Relaxed structures: amorphous Ni50B38Fe12

A learned potential made each cell by melting and quenching, and DFT then relaxed it at 0 K.

A cell of the glass, with its volume free (38 B, 12 Fe and 50 Ni atoms), relaxed in r2SCAN:
100
Lattice="9.6068 0 0 0 9.6068 0 0 0 9.6068" pbc="T T T"
B 9.491 2.342 0.146
Ni 4.217 2.955 0.132
B 7.237 5.227 0.148
Ni 9.273 5.549 0.085
Ni 2.947 0.939 0.71
Ni 1.547 3.492 0.717
B 7.246 9.332 0.709
Ni 0.881 7.755 0.783
B 6.141 2.66 0.863
Ni 9.456 0.475 0.984
Ni 5.501 0.669 1.047
Fe 7.993 3.535 0.959
Fe 7.012 6.997 1.06
Ni 3.289 8.141 1.115
B 8.576 8.207 1.196
B 1.333 5.688 1.27
Fe 5.895 4.67 1.609
Fe 3.386 5.094 1.711
B 4.96 6.615 1.739
B 3.089 2.696 1.776
B 1.744 9.273 1.791
B 9.246 6.593 1.939
B 9.429 2.419 1.975
B 7.894 5.409 2.061
Ni 7.422 1.621 2.297
Ni 0.098 4.476 2.45
Ni 4.922 2.607 2.493
Ni 1.611 1.505 2.583
Ni 7.182 8.891 2.66
B 3.539 6.928 2.76
Ni 4.892 8.432 2.8
B 9.277 0.89 3.003
Ni 9.605 8.446 2.98
B 5.711 0.686 3.068
Ni 1.522 6.246 3.328
Ni 6.43 6.526 3.389
Fe 2.41 3.668 3.51
Fe 7.416 3.847 3.532
Ni 2.494 8.489 3.483
B 3.338 5.484 3.725
Ni 3.794 0.933 3.909
Ni 8.72 6.204 4.001
Fe 9.553 2.607 4.11
Ni 5.045 4.544 4.055
B 7.645 7.925 4.283
B 0.738 4.565 4.524
Fe 8.141 0.453 4.598
B 2.071 1.924 4.572
Ni 6.034 1.906 4.58
Ni 0.928 0.322 4.674
Ni 4.253 6.985 4.695
B 0.734 7.821 4.707
B 7.109 5.258 4.894
Ni 5.916 8.933 4.911
B 3.84 8.939 5.161
B 7.744 2.442 5.409
Fe 3.899 2.969 5.413
Ni 2.777 5.201 5.59
B 4.809 0.862 5.726
Ni 8.739 4.177 5.829
Ni 0.603 6.16 5.849
B 4.772 5.299 5.921
Ni 2.269 7.96 5.928
Ni 1.515 3.16 6.002
Ni 6.292 6.718 5.982
Ni 6.258 3.863 6.129
Ni 8.305 8.012 6.137
Ni 2.784 0.855 6.273
B 8.183 6.019 6.251
Ni 9.236 1.8 6.503
Ni 7.019 0.641 6.746
Fe 0.477 9.31 6.878
B 2.142 6.375 7.2
Ni 4.065 6.761 7.196
Ni 4.708 9.102 7.165
B 7.305 2.555 7.285
B 6.682 8.322 7.283
Ni 5.018 1.976 7.414
B 2.961 2.63 7.515
B 5.709 5.416 7.474
Ni 4.028 4.297 7.603
B 9.151 5.296 7.571
Ni 1.498 4.569 7.926
Fe 0.412 7.175 8.036
Ni 7.385 6.423 8.132
Ni 8.871 3.425 8.239
B 3.404 1.113 8.332
Fe 2.432 8.751 8.267
B 9.143 1.024 8.405
Ni 1.412 1.689 8.448
Ni 6.375 3.823 8.622
Ni 8.242 8.818 8.679
B 0.626 9.238 8.916
B 4.081 7.667 8.959
Ni 5.914 8.418 9.091
Ni 7.363 1.544 9.19
Ni 2.503 6.358 9.239
B 3.071 4.502 9.312
Ni 5.008 5.909 9.333
B 4.221 9.433 9.26

A cell of the glass, with its volume free (38 B, 12 Fe and 50 Ni atoms), relaxed in r2SCAN:
100
Lattice="9.5797 0 0 0 9.5797 0 0 0 9.5797" pbc="T T T"
Ni 7.102 0.281 0.01
B 6.622 2.29 0.296
B 0.609 2.842 0.258
B 2.886 5.645 0.45
B 6.645 7.93 0.428
B 3.234 0.224 0.534
Fe 5.068 6.286 0.69
Ni 2.832 7.834 0.745
Ni 0.086 0.558 0.756
Ni 3.789 3.902 0.906
Ni 4.896 1.453 1.124
B 9.538 5.981 1.249
Fe 2.27 1.906 1.297
Ni 1.333 4.509 1.272
Ni 7.492 5.975 1.419
Ni 8.492 3.538 1.558
Ni 0.712 7.859 1.747
Fe 6.065 3.829 1.823
Ni 8.01 8.569 1.928
B 2.228 9.389 1.925
B 0.352 2.237 1.953
B 6.24 7.594 2.075
Ni 7.112 1.386 2.186
Ni 4.532 8.616 2.328
Ni 3.251 6.2 2.424
B 4.257 2.764 2.47
B 4.424 4.649 2.726
B 8.773 6.692 2.73
B 0.42 3.899 2.94
Ni 0.709 0.453 3.136
B 5.256 1.125 3.144
B 7.088 3.066 3.32
Ni 2.696 3.796 3.276
Ni 0.957 5.902 3.333
Fe 5.8 6.069 3.319
Fe 3.18 1.253 3.389
B 1.347 2.329 3.434
B 8.251 0.276 3.536
Ni 8.107 4.853 3.607
Ni 2.38 8.276 3.659
Fe 8.829 2.289 3.782
Ni 6.764 8.458 3.871
B 4.215 7.428 3.987
Ni 9.263 7.995 4.094
Fe 5.206 3.368 4.23
B 7.587 6.659 4.508
Ni 3.818 5.502 4.65
Ni 4.67 9.355 4.611
Fe 6.583 1.357 4.655
Ni 0.855 3.896 4.81
B 7.378 3.287 5.022
B 1.302 7.043 5.051
B 2.869 0.211 5.207
B 1.197 8.929 5.238
B 2.766 3.676 5.351
Ni 8.853 0.458 5.545
Fe 1.44 1.638 5.5
Ni 9.258 5.874 5.506
Fe 6.448 5.087 5.622
Ni 5.515 7.326 5.641
B 8.963 2.642 5.697
Ni 3.987 1.971 5.816
Ni 3.052 7.805 5.928
B 6.382 9.214 5.877
Ni 7.887 7.905 6.041
B 5.935 2.839 6.153
Ni 2.009 5.512 6.283
B 4.099 6.16 6.475
Ni 4.105 4.183 6.755
B 1.015 0.082 6.858
B 2.688 0.903 6.995
B 2.49 2.788 7.021
Ni 0.683 7.645 6.954
Ni 4.679 9.564 7.045
Ni 0.513 3.595 7.104
Fe 7.642 3.574 7.055
Ni 6.922 1.088 7.192
B 9.004 1.706 7.181
B 0.397 5.615 7.468
Ni 7.979 6.016 7.477
B 4.589 7.672 7.511
Ni 5.572 5.82 7.78
Ni 6.567 8.097 7.934
Ni 9.013 9.44 8.048
Ni 5.469 2.904 8.168
Ni 3.282 6.451 8.247
Ni 2.434 8.916 8.227
Ni 1.181 1.637 8.295
Ni 3.554 1.618 8.638
B 5.515 0.998 8.701
Ni 2.287 4.009 8.651
B 4.307 4.668 8.779
Ni 8.425 2.27 9.013
Fe 9.153 4.703 9.115
B 6.95 6.394 9.103
Ni 1.174 6.467 9.206
Ni 6.86 4.354 9.268
B 0.821 8.463 9.324
Ni 8.605 7.515 9.421
Ni 4.821 8.796 9.389

A cell of the glass, with its volume free (38 B, 12 Fe and 50 Ni atoms), relaxed in r2SCAN:
100
Lattice="9.586 0 0 0 9.586 0 0 0 9.586" pbc="T T T"
Ni 2.28 3.329 0.164
B 5.923 1.891 0.331
B 0.914 0.088 0.436
Ni 8.234 6.096 0.383
B 2.598 6.989 0.503
B 6.827 4.591 0.668
Fe 2.787 9.139 0.83
Fe 7.897 2.525 1.045
B 4.279 6.53 1.016
Ni 0.781 7.542 1.006
Ni 3.917 1.743 1.122
B 5.083 4.981 1.061
Ni 5.208 8.251 1.051
Fe 8.664 9.524 1.346
Ni 0.271 3.848 1.436
B 3.75 3.851 1.4
B 0.013 5.807 1.716
Fe 2.224 5.336 1.808
Ni 1.184 1.637 1.933
Fe 6.207 0.775 1.959
Ni 6.342 6.345 1.995
B 7.03 8.339 1.962
Fe 5.705 3.208 2.104
B 1.148 9.165 2.204
B 4.31 9.503 2.156
Ni 7.823 4.526 2.506
Ni 3.407 7.514 2.521
B 8.781 1.385 2.653
Ni 8.46 7.187 2.819
B 1.465 3.527 3.04
Ni 4.381 5.332 2.952
B 4.497 1.363 3.058
B 7.412 2.332 3.101
Fe 2.787 0.182 3.426
Ni 3.376 3.101 3.36
Ni 0.495 5.308 3.509
Ni 5.595 8.174 3.474
Ni 1.237 7.63 3.619
Ni 7.619 9.545 3.67
B 2.66 6.022 3.838
Ni 9.336 2.918 3.857
Ni 0.337 0.348 3.952
B 6.256 6.291 3.999
Ni 5.88 1.857 4.371
B 7.389 3.471 4.43
B 3.109 7.911 4.491
B 9.083 8.167 4.471
B 3.871 1.54 4.694
Ni 7.997 5.433 4.737
Ni 5.697 4.42 4.758
B 3.659 4.729 4.755
Ni 1.866 1.856 4.977
B 0.092 6.493 5.042
Ni 1.776 4.186 5.093
Ni 4.526 6.585 5.208
Ni 7.206 7.714 5.264
Ni 4.446 9.233 5.321
B 6.552 0.094 5.44
B 8.458 9.415 5.544
Ni 7.918 1.834 5.612
Ni 2.1 6.506 5.722
Ni 1.989 9.06 5.719
B 0.242 2.726 5.803
B 6.419 5.94 5.871
Ni 3.875 3.134 5.997
B 3.166 1.128 6.337
Ni 7.378 3.994 6.539
Ni 9.466 7.848 6.462
B 3.4 7.935 6.599
Ni 0.233 0.852 6.672
Ni 5.488 1.297 6.675
Ni 0.17 5.32 6.783
Ni 5.106 5.013 7.119
Fe 5.697 7.92 7.144
B 3.583 6.344 7.249
B 8.907 2.639 7.309
Ni 1.403 3.115 7.4
B 2.073 5.098 7.427
B 4.033 9.514 7.395
Fe 7.538 9.547 7.405
Ni 7.55 6.289 7.518
B 3.326 3.785 7.848
Ni 1.719 7.188 8.033
Ni 2.019 0.03 8.072
Ni 3.542 1.84 8.199
Ni 7.096 2.229 8.252
B 9.34 6.755 8.32
B 6.751 4.532 8.387
Ni 8.628 4.025 8.735
Fe 3.937 7.853 8.678
Ni 9.395 8.741 8.665
Ni 5.419 0.296 8.897
Fe 3.422 5.42 9.043
Ni 0.022 1.711 9.094
Fe 5.068 3.556 9.176
Ni 5.779 6.183 9.163
Ni 0.929 5.369 9.292
Ni 7.206 8.188 9.415
B 7.374 0.691 9.549
B 2.074 1.394 9.561

A cell of the glass, with its volume free (38 B, 12 Fe and 50 Ni atoms), relaxed in r2SCAN:
100
Lattice="9.5915 0 0 0 9.5915 0 0 0 9.5915" pbc="T T T"
Ni 7.72 6.385 0.036
B 8.314 9.493 0.027
Ni 0.097 1.502 0.093
Ni 9.106 4.111 0.128
Ni 4.967 8.041 0.05
Ni 4.84 2.505 0.429
Ni 0.693 8.773 0.379
B 4.452 0.473 0.542
Fe 6.446 4.214 0.454
B 1.221 3.052 0.599
Ni 6.507 0.091 0.923
B 5.636 6.242 0.923
Ni 4.127 4.733 1.166
B 1.811 7.291 1.467
Ni 2.865 9.152 1.53
B 1.223 0.866 1.572
B 7.881 3.918 1.727
Fe 1.647 5.002 1.66
B 6.33 7.763 1.799
B 4.899 8.905 1.95
Ni 7.197 2.108 1.99
Fe 2.784 2.687 2.026
Ni 8.83 0.192 2.142
Ni 9.418 6.934 2.126
Ni 3.982 7.004 2.056
Fe 0.108 2.819 2.313
B 9.161 4.95 2.256
Ni 7.129 5.843 2.297
B 1.041 8.729 2.447
Ni 4.695 1.262 2.549
Ni 5.627 3.717 2.804
B 7.761 7.768 3.034
B 4.899 5.477 3.09
Fe 6.681 9.494 3.405
Ni 1.444 0.965 3.508
Ni 1.976 7.11 3.498
B 8.142 1.783 3.687
B 6.272 1.997 3.734
B 1.539 3.139 3.723
Ni 3.126 4.513 3.65
Ni 7.93 3.95 3.752
Ni 5.799 7.161 3.839
Ni 3.901 8.814 3.777
Ni 0.675 4.941 3.997
B 3.79 6.575 4.045
Ni 9.536 8.308 4.088
B 3.381 1.107 4.194
B 6.454 5.187 4.182
B 5.212 0.787 4.528
Ni 8.199 6.305 4.494
B 7.346 8.21 4.82
Ni 4.646 2.717 4.87
Ni 0.005 2.693 4.977
Ni 8.565 0.515 5.101
B 5.369 8.669 5.1
Ni 4.815 5.255 5.226
B 2.616 5.729 5.204
Ni 2.313 2.232 5.415
Ni 2.036 9.27 5.439
Ni 7.093 2.526 5.489
B 9.018 4.548 5.638
B 3.29 4.011 5.705
Ni 0.988 6.771 5.724
Ni 3.542 7.469 5.888
B 0.68 1.121 6.085
B 0.304 8.901 6.052
Ni 4.122 0.53 6.163
Ni 7.11 4.969 6.2
Fe 6.591 0.075 6.288
Ni 1.389 4.416 6.372
Ni 5.927 7.177 6.41
Fe 8.361 7.771 6.522
B 5.493 1.917 6.57
B 2.476 1.04 7.171
Ni 3.517 5.372 7.237
B 7.111 1.724 7.34
Ni 8.536 3.273 7.331
Ni 3.658 2.801 7.368
B 5.054 8.696 7.38
Fe 9.19 5.698 7.493
Ni 8.866 0.483 7.59
Ni 1.083 2.343 7.675
B 1.637 6.05 7.667
B 7.269 6.455 7.678
Ni 1.006 8.038 7.707
Fe 5.973 3.437 7.834
B 4.197 7.223 7.812
Ni 3.188 9.025 8.168
Ni 5.345 0.852 8.344
B 7.529 4.751 8.342
B 1.288 0.392 8.371
Ni 7.011 8.461 8.427
Ni 5.514 5.864 8.525
B 4.272 4.144 8.808
B 8.888 7.844 8.757
Fe 2.146 4.321 8.947
Ni 7.461 1.943 9.228
Fe 2.992 6.573 9.395
Fe 2.649 1.544 9.509
Ni 0.629 6.371 9.508

A cell of the glass, with its volume free (38 B, 12 Fe and 50 Ni atoms), relaxed in r2SCAN:
100
Lattice="9.6084 0 0 0 9.6084 0 0 0 9.6084" pbc="T T T"
Fe 1.545 3.982 0.012
Ni 8.367 8.074 0.013
B 8.547 0.703 0.137
B 9.09 3.94 0.221
B 5.658 2.847 0.344
B 3.222 9.336 0.319
Ni 7.591 2.526 0.405
Ni 3.784 7.404 0.501
B 1.789 6.078 0.669
B 1.628 0.2 0.806
Ni 6.813 0.155 0.979
B 2.856 2.861 1.011
Ni 7.552 4.955 0.98
Fe 0.504 1.981 1.075
B 4.836 9.177 1.099
B 0.317 7.098 1.445
Fe 6.143 7.442 1.536
Ni 3.168 4.93 1.593
Ni 9.561 9.164 1.674
Fe 3.199 1.04 1.881
B 8.294 1.23 1.873
B 6.522 3.463 1.915
Ni 4.598 2.949 1.964
Fe 0.526 4.975 1.983
Ni 5.48 5.274 2.338
B 4.128 6.622 2.259
Ni 8.22 6.702 2.418
Ni 2.128 7.021 2.463
B 1.429 0.648 2.639
Ni 8.519 3.257 2.564
B 5.812 9.348 2.645
Fe 1.798 3.003 2.861
Ni 4.053 8.584 2.908
Ni 6.659 1.489 3.033
B 7.385 4.921 2.981
B 2.116 5.155 3.387
B 0.257 6.843 3.382
Ni 7.602 8.832 3.443
Ni 9.356 1.186 3.605
B 2.719 0.23 3.813
Ni 6.064 3.62 3.902
Ni 0.932 8.728 3.882
Ni 3.749 4.264 4.013
B 5.786 8.093 4.035
Ni 4.092 1.731 4.135
Ni 4.287 6.663 4.236
B 0.143 3.092 4.337
Ni 8.93 5.057 4.257
Ni 6.702 6.235 4.475
B 2.745 8.136 4.585
B 7.55 0.731 4.754
Ni 7.927 2.627 4.839
Ni 1.62 6.516 4.768
B 8.952 9.243 5.044
Ni 1.793 1.58 5.143
Ni 1.567 4.189 5.081
B 5.175 5.106 5.136
Ni 8.877 7.303 5.162
Fe 4.287 9.247 5.381
B 3.093 3.037 5.499
B 4.856 3.115 5.488
Ni 6.058 1.505 5.83
Ni 6.76 8.682 5.86
B 8.039 5.605 6.075
Ni 6.578 4.061 6.183
Ni 9.257 1.157 6.27
Ni 1.337 8.85 6.265
Ni 9.13 3.864 6.371
Ni 3.302 7.091 6.41
Ni 3.879 4.575 6.643
B 8.788 8.813 6.842
Fe 3.799 1.723 6.888
B 7.734 2.404 6.882
Ni 0.665 5.973 6.914
Ni 5.731 6.231 6.855
B 4.985 8.141 6.947
B 1.644 1.186 7.182
B 5.385 0.256 7.337
Ni 1.846 3.247 7.28
Ni 7.942 7.06 7.447
B 1.855 7.487 7.654
B 5.49 4.4 7.895
Ni 3.309 9.005 7.949
Ni 7.496 0.503 7.966
Ni 6.08 2.548 8.042
B 0.129 7.707 7.962
B 0.24 4.383 8.11
Ni 7.663 4.678 8.195
B 4.328 6.952 8.155
Fe 9.393 2.362 8.384
Fe 0.421 0.108 8.47
Ni 2.677 5.835 8.486
Fe 5.909 8.204 8.797
Ni 4.001 3.51 9.012
Ni 2.402 1.548 9.063
Ni 4.827 0.98 9.282
Ni 9.492 5.977 9.312
B 7.233 6.469 9.294
Ni 5.395 5.678 9.365
Fe 1.48 7.944 9.595

A cell of the glass, with its volume free (38 B, 12 Fe and 50 Ni atoms), relaxed in r2SCAN:
100
Lattice="9.5767 0 0 0 9.5767 0 0 0 9.5767" pbc="T T T"
Ni 2.217 9.193 0.202
B 8.059 9.232 0.167
Ni 0.751 3.248 0.336
Ni 6.051 9.313 0.277
Ni 4.243 7.607 0.375
B 8.331 2.823 0.484
B 2.451 1.844 0.558
Fe 2.673 5.343 0.675
B 5.779 1.745 0.787
Ni 0.233 5.602 0.889
B 2.171 7.323 0.975
Ni 0.016 8.285 0.993
B 7.836 5.226 1.134
Fe 4.04 3.024 1.397
Ni 6.683 3.632 1.453
B 4.556 5.012 1.532
Ni 6.086 6.279 1.488
Ni 0.795 1.152 1.624
Ni 7.685 1.155 1.596
B 3.342 8.57 1.789
B 8.445 6.656 1.919
B 1.943 2.845 1.972
Ni 7.495 8.351 1.976
B 1.648 6.272 2.319
Fe 3.166 0.928 2.448
Ni 5.176 8.786 2.436
Ni 8.959 2.919 2.637
Ni 3.806 6.696 2.622
Ni 1.592 8.393 2.636
Ni 5.652 1.782 2.844
Fe 2.815 4.503 3.047
Ni 0.448 4.925 3.199
Ni 7.517 5.368 3.233
B 6.876 0.148 3.298
B 7.165 3.262 3.363
Fe 5.191 4.207 3.403
Ni 9.069 0.176 3.466
B 3.808 2.566 3.581
B 5.655 6.231 3.642
Ni 9.148 7.24 3.714
B 1.604 0.457 3.788
Fe 1.646 2.494 3.936
B 4.784 7.703 4.145
Ni 1.849 6.579 4.321
Fe 6.837 7.843 4.324
B 9.344 1.983 4.443
B 0.86 8.573 4.541
Ni 5.173 0.121 4.609
Ni 3.027 8.634 4.623
B 3.162 1.136 4.656
Fe 7.353 1.518 4.743
B 6.464 3.328 4.926
B 3.502 3.863 4.933
B 0.096 5.753 4.988
Ni 4.051 5.82 4.994
Ni 8.586 3.897 5.119
Ni 4.825 2.304 5.368
Ni 6.324 5.203 5.383
Ni 1.528 4.479 5.453
Fe 1.24 0.624 5.833
Ni 8.652 9.004 5.776
Ni 8.194 6.58 5.91
B 6.653 9.245 5.852
B 0.659 2.702 5.961
B 3.075 7.14 6.042
B 8.908 1.577 6.078
Ni 5.069 7.901 6.281
Ni 2.675 2.612 6.357
Fe 1.059 7.583 6.4
Fe 3.419 0.311 6.71
Ni 6.821 2.952 6.826
Ni 4.581 4.201 6.814
B 7.596 0.857 6.876
B 7.733 4.718 6.89
B 4.517 6.171 7.052
Ni 5.64 0.75 7.251
Ni 0.012 5.29 7.337
Fe 2.601 5.473 7.405
B 4.355 2.273 7.489
B 1.338 3.622 7.509
Ni 6.463 6.117 7.551
B 8.876 7.345 7.598
Ni 9.115 2.756 7.706
Ni 7.109 8.463 7.74
B 1.702 9.108 7.751
Ni 3.204 7.792 7.891
Ni 9.352 9.315 8.165
B 4.969 8.699 8.307
Ni 1.516 1.448 8.362
Ni 3.02 3.362 8.701
Ni 7.406 1.429 8.817
B 1.275 4.877 8.833
Ni 1.091 7.045 8.753
Ni 5.534 3.057 8.885
Ni 7.731 4.38 8.923
Ni 4.79 5.369 9.068
B 5.987 7.211 9.147
Ni 4.108 1.093 9.219
Ni 7.951 6.936 9.425
B 9.298 1.364 9.506
